Relaxed point defects in AgHgI2 (P-1)

Each is one defect in a periodic cell, named by the atoms that it adds and removes. Nearby atoms may have rearranged, and its site needn't be the most stable one. Unless it was free, the lattice is the bulk crystal's, which may come from another functional.

Hg in place of one Ag atom (Ag11Hg13I24, charge -1), loosely relaxed in r2SCAN+rVV10:
48
Lattice="-4.3027 -7.0241 -8.0021 4.5285 7.8229 -8.3431 13.5464 0.2769 0.1346" pbc="T T T"
Hg 4.148 1.827 -12.758
Hg 13.423 1.762 -12.778
Hg 8.824 1.826 -12.665
Hg 2.752 -0.169 -11.821
Hg 11.966 -0.131 -11.702
Hg 7.227 0.011 -11.71
I 3.261 5.228 -10.777
I 12.341 5.289 -10.777
I 10.176 -1.93 -10.681
I 5.383 -1.713 -10.702
I 7.845 5.37 -10.664
I 1.222 -2.091 -10.603
I 7.566 -4.661 -9.706
I 1.244 2.136 -9.553
I 10.245 2.275 -9.522
I 5.74 2.34 -9.409
I -0.623 -5.172 -9.336
I 3.58 -5.19 -9.286
Ag 12.487 7.02 -8.527
Hg -3.397 -6.278 -8.359
Ag 10.284 -0.383 -8.266
Ag 7.945 7.027 -8.262
Ag 1.293 -0.481 -8.247
Ag 5.685 -0.326 -8.225
Ag 17.115 6.855 -8.115
Ag 8.006 1.419 -7.963
Ag 12.499 1.467 -8.004
Ag 6.026 -6.067 -7.889
Ag 3.449 1.454 -7.919
Ag 1.418 -6.035 -7.602
I 10.287 6.177 -6.859
I 7.971 -1.25 -6.842
I 14.691 6.315 -6.832
I 12.532 -1.113 -6.702
I 5.885 5.76 -6.694
I 3.495 -1.181 -6.621
I 12.611 3.128 -5.692
I 8.281 2.972 -5.558
I 5.988 -4.282 -5.548
I 10.458 -4.112 -5.515
I 3.597 3.001 -5.541
I 1.46 -4.224 -5.392
Hg 10.911 1.311 -4.459
Hg 6.54 1.201 -4.433
Hg 1.811 1.271 -4.385
Hg 9.527 -0.76 -3.666
Hg 4.98 -0.641 -3.459
Hg 0.364 -0.451 -3.025

Hg in place of one Ag atom (Ag11Hg13I24, charge -2, atomic moments summing to 0.7 μB), relaxed in r2SCAN+rVV10:
48
Lattice="-4.3027 -7.0241 -8.0021 4.5285 7.8229 -8.3431 13.5464 0.2769 0.1346" pbc="T T T"
Hg 4.181 1.826 -12.788
Hg 8.917 1.676 -12.706
Hg 13.581 1.683 -12.584
Hg 2.526 -0.066 -11.967
Hg 11.822 -0.238 -11.728
Hg 7.325 -0.133 -11.72
I 3.312 5.242 -10.973
I 12.302 5.292 -10.838
I 5.308 -1.67 -10.734
I 7.829 5.402 -10.675
I 1.24 -2.133 -10.599
I 9.954 -2.102 -10.528
I 7.363 -4.611 -9.726
I 1.295 2.292 -9.497
I 10.223 2.3 -9.539
I 5.754 2.354 -9.478
I 3.532 -5.255 -9.299
I -0.707 -5.204 -9.196
Ag 12.515 6.961 -8.54
Ag 1.369 -0.381 -8.374
Ag 10.315 -0.379 -8.31
Ag 5.681 -0.301 -8.25
Ag 17.203 6.79 -8.304
Ag 7.903 7.077 -8.237
Ag 12.518 1.503 -8.099
Ag 8 1.43 -7.993
Ag 6.027 -6.166 -7.889
Hg -3.579 -6.042 -7.911
Ag 3.497 1.535 -7.892
Ag 1.435 -6.092 -7.549
I 14.772 6.193 -6.95
I 10.29 6.107 -6.901
I 7.953 -1.208 -6.828
I 12.627 -1.024 -6.771
I 5.919 5.621 -6.848
I 3.494 -1.131 -6.627
I 12.624 3.124 -5.7
I 6.03 -4.357 -5.563
I 10.545 -3.904 -5.589
I 8.325 2.939 -5.56
I 3.589 2.984 -5.474
I 1.589 -4.256 -5.404
Hg 10.981 1.227 -4.551
Hg 6.505 1.233 -4.451
Hg 1.741 1.218 -4.293
Hg 9.558 -0.793 -3.672
Hg 4.939 -0.599 -3.475
Hg 0.395 -0.16 -2.471

Hg in place of one I atom (Ag12Hg13I23, charge +1), relaxed in r2SCAN+rVV10:
48
Lattice="-4.3027 -7.0241 -8.0021 4.5285 7.8229 -8.3431 13.5464 0.2769 0.1346" pbc="T T T"
Hg 4.199 1.744 -12.757
Hg 8.797 1.765 -12.669
Hg 13.273 1.843 -12.665
Hg 2.859 -0.274 -11.778
Hg 7.295 -0.117 -11.671
Hg 11.863 -0.13 -11.703
I 3.301 5.232 -10.822
I 1.194 -2.158 -10.668
I 7.871 5.316 -10.747
I 12.332 5.39 -10.691
I 10.219 -1.992 -10.571
I 5.7 -2.005 -10.541
I 1.216 2.153 -9.542
I 5.753 2.262 -9.537
I 10.271 2.331 -9.409
I -0.899 -5.2 -9.279
I 3.599 -5.132 -9.272
I 8.106 -5.041 -9.25
Ag 1.423 -0.444 -8.445
Ag 7.972 6.982 -8.403
Ag 12.456 7.08 -8.37
Ag 10.148 -0.268 -8.32
Ag 16.948 7.162 -8.337
Ag 5.771 -0.352 -8.181
Ag 3.534 1.489 -7.981
Ag 12.522 1.462 -7.975
Ag 7.918 1.577 -7.872
Ag -3.191 -6.135 -7.846
Ag 1.361 -6.003 -7.721
Ag 5.847 -5.92 -7.727
Hg -0.974 -1.579 -7.271
I 5.674 6.106 -6.939
I 10.212 6.239 -6.808
I 14.696 6.293 -6.811
I 3.457 -1.205 -6.718
I 8.07 -1.116 -6.669
I 3.591 3.034 -5.607
I 12.671 3.039 -5.615
I 1.247 -4.135 -5.521
I 8.149 3.146 -5.521
I 5.924 -4.2 -5.422
I 10.427 -4.102 -5.403
Hg 1.971 1.161 -4.48
Hg 6.454 1.298 -4.449
Hg 10.942 1.314 -4.417
Hg 5.019 -0.65 -3.482
Hg 0.534 -0.748 -3.438
Hg 9.489 -0.603 -3.424

Hg in place of one I atom (Ag12Hg13I23, charge -1), relaxed in r2SCAN+rVV10:
48
Lattice="-4.3027 -7.0241 -8.0021 4.5285 7.8229 -8.3431 13.5464 0.2769 0.1346" pbc="T T T"
Hg 8.888 1.683 -12.651
Hg 4.338 1.721 -12.553
Hg 13.322 1.913 -12.567
Hg 2.856 -0.284 -11.782
Hg 11.902 -0.146 -11.766
Hg 7.382 -0.218 -11.695
I 10.226 -2.069 -10.759
I 1.186 -2.173 -10.719
I 12.221 5.443 -10.681
I 5.707 -2.066 -10.603
I 7.908 5.471 -10.591
I 3.34 5.077 -10.466
I 1.157 2.115 -9.53
I 5.762 2.139 -9.473
I 10.096 2.316 -9.495
I 3.658 -5.135 -9.379
I 8.181 -4.989 -9.271
I -0.75 -4.782 -8.875
Ag 1.3 -0.457 -8.453
Ag 10.117 -0.362 -8.482
Ag 12.524 7.126 -8.421
Ag 8.072 7.282 -8.417
Ag 17.075 7.279 -8.322
Ag 5.718 -0.48 -8.179
Ag 12.384 1.409 -8.161
Ag 3.48 1.402 -7.871
Ag -3.143 -5.926 -7.786
Ag 5.906 -5.837 -7.776
Ag 7.912 1.423 -7.801
Ag 1.56 -5.887 -7.634
Hg 12.409 -1.216 -7.161
I 5.836 6.333 -6.879
I 3.37 -1.298 -6.778
I 10.261 6.306 -6.808
I 14.729 6.396 -6.826
I 8.066 -1.203 -6.706
I 3.572 3.239 -5.808
I 12.532 2.942 -5.728
I 8.166 3.073 -5.547
I 5.949 -4.201 -5.398
I 1.607 -4.319 -5.226
I 10.523 -4 -5.236
Hg 0.051 -1.231 -4.687
Hg 5.932 1.671 -4.722
Hg 11.125 0.995 -4.4
Hg 1.8 0.968 -3.822
Hg 4.644 -0.285 -3.545
Hg 9.896 -0.972 -3.171

I in place of one Ag atom (Ag11Hg12I25, charge -2), loosely relaxed in r2SCAN+rVV10:
48
Lattice="-4.3027 -7.0241 -8.0021 4.5285 7.8229 -8.3431 13.5464 0.2769 0.1346" pbc="T T T"
Hg 3.956 1.829 -13.082
Hg 13.385 1.97 -12.931
Hg 8.858 1.811 -12.679
Hg 2.588 -0.246 -12.26
Hg 12.117 -0.074 -11.815
Hg 7.189 0.022 -11.796
I 5.321 -1.724 -10.859
I 10.301 -1.881 -10.77
I 1.197 -2.065 -10.726
I 7.797 5.401 -10.664
I 12.193 5.399 -10.598
I 3.32 5.41 -10.239
I 7.515 -4.598 -9.755
I -0.415 -5.149 -9.737
I 1.271 2.11 -9.614
I 10.28 2.242 -9.577
I 5.769 2.229 -9.531
I 3.587 -5.039 -9.225
Ag 12.432 7.249 -8.464
Ag 1.338 -0.513 -8.34
Ag 5.727 -0.457 -8.307
Ag 10.38 -0.418 -8.322
Ag 8.028 1.329 -8.073
Ag 7.765 6.983 -8.118
Ag 3.5 1.365 -8.038
Ag 12.559 1.494 -8.02
Ag 6.056 -6.033 -7.888
I -3.32 -6.163 -7.832
Ag 1.23 -5.983 -7.683
Ag 17.178 7.032 -7.419
I 8.038 -1.336 -6.945
I 10.205 6.208 -6.929
I 5.905 5.135 -6.771
I 14.559 6.353 -6.775
I 3.525 -1.25 -6.69
I 12.603 -1.085 -6.716
I 12.559 3.102 -5.686
I 8.442 2.786 -5.616
I 3.489 2.874 -5.64
I 6.037 -4.235 -5.497
I 1.427 -4.24 -5.4
I 10.492 -3.618 -4.806
Hg 6.621 1.032 -4.555
Hg 1.752 1.207 -4.368
Hg 10.956 1.205 -4.398
Hg 9.584 -0.86 -3.511
Hg 4.953 -0.637 -3.465
Hg 0.268 -0.371 -2.926

I in place of one Ag atom (Ag11Hg12I25, charge -1, atomic moments summing to 0.7 μB), relaxed in r2SCAN+rVV10:
48
Lattice="-4.3027 -7.0241 -8.0021 4.5285 7.8229 -8.3431 13.5464 0.2769 0.1346" pbc="T T T"
Hg 4.072 1.894 -12.997
Hg 8.818 1.916 -12.659
Hg 13.351 2.077 -12.588
Hg 2.719 -0.058 -11.929
Hg 12.003 0.01 -11.688
Hg 7.22 0.095 -11.708
I 5.416 -1.736 -10.81
I 1.255 -1.992 -10.695
I 10.246 -1.877 -10.743
I 7.808 5.328 -10.662
I 12.255 5.327 -10.655
I 3.285 5.315 -10.43
I -0.446 -5.001 -9.695
I 7.596 -4.711 -9.707
I 1.242 2.182 -9.521
I 5.741 2.286 -9.499
I 10.241 2.292 -9.501
I 3.611 -5.147 -9.28
Ag 12.489 7.126 -8.493
Ag 1.303 -0.485 -8.285
Ag 5.713 -0.398 -8.3
Ag 10.314 -0.371 -8.309
I -3.102 -6.427 -8.146
Ag 3.49 1.383 -8.004
Ag 7.99 1.395 -8.009
Ag 12.511 1.495 -7.978
Ag 7.874 6.736 -8.028
Ag 6.028 -6.026 -7.872
Ag 1.242 -6.113 -7.814
Ag 17.143 7.045 -7.714
I 7.996 -1.278 -6.916
I 10.295 6.188 -6.866
I 12.558 -1.115 -6.754
I 3.517 -1.226 -6.688
I 5.74 5.358 -6.662
I 14.629 6.383 -6.74
I 1.462 -4.232 -5.561
I 3.493 2.907 -5.618
I 8.306 2.879 -5.554
I 12.548 3.103 -5.636
I 6.006 -4.196 -5.534
I 10.446 -3.735 -5.125
Hg 6.554 1.052 -4.516
Hg 1.772 1.154 -4.471
Hg 10.911 1.194 -4.423
Hg 9.598 -0.939 -3.657
Hg 4.945 -0.69 -3.444
Hg 0.314 -0.561 -3.169

I in place of one Hg atom (Ag12Hg11I25, charge -1), relaxed in r2SCAN+rVV10:
48
Lattice="-4.3027 -7.0241 -8.0021 4.5285 7.8229 -8.3431 13.5464 0.2769 0.1346" pbc="T T T"
Hg 4.209 1.715 -12.669
Hg 8.754 1.739 -12.638
Hg 13.3 1.779 -12.637
Hg 2.786 -0.272 -11.764
Hg 7.261 -0.195 -11.737
Hg 11.825 -0.165 -11.722
I 1.164 -2.198 -10.732
I 10.131 -2.052 -10.714
I 5.583 -2.043 -10.653
I 12.381 5.421 -10.744
I 3.238 5.005 -10.562
I 8.127 5.203 -10.649
I 1.102 1.985 -9.547
I 10.279 2.146 -9.511
I 5.757 2.208 -9.524
I -0.883 -5.179 -9.4
I 3.533 -5.107 -9.335
I 7.961 -4.791 -9.065
Ag 7.906 7.071 -8.507
Ag 12.364 7.102 -8.453
Ag 16.877 7.318 -8.49
Ag 1.222 -0.638 -8.303
Ag 10.178 -0.479 -8.294
Ag 5.762 -0.429 -8.284
Ag 3.434 1.312 -8.094
Ag -3.218 -5.99 -7.98
Ag 7.994 1.409 -7.971
Ag 12.438 1.319 -7.845
Ag 1.302 -5.918 -7.732
Ag 5.707 -5.851 -7.712
I 5.635 6.269 -7
I 12.436 -1.352 -6.867
I 10.133 6.278 -6.874
I 14.618 6.402 -6.845
I 3.501 -1.222 -6.728
I 7.968 -1.184 -6.663
I 3.682 3.27 -5.949
I 8.113 3.106 -5.673
I 12.507 3.193 -5.699
I 1.414 -4.291 -5.371
I 10.42 -4.163 -5.356
I 5.909 -4.225 -5.343
Hg 1.985 1.622 -4.74
Hg 6.486 1.255 -4.529
Hg 11.282 1.13 -4.323
I 0.709 -0.395 -3.667
Hg 5.045 -0.664 -3.503
Hg 9.999 -0.883 -3.253
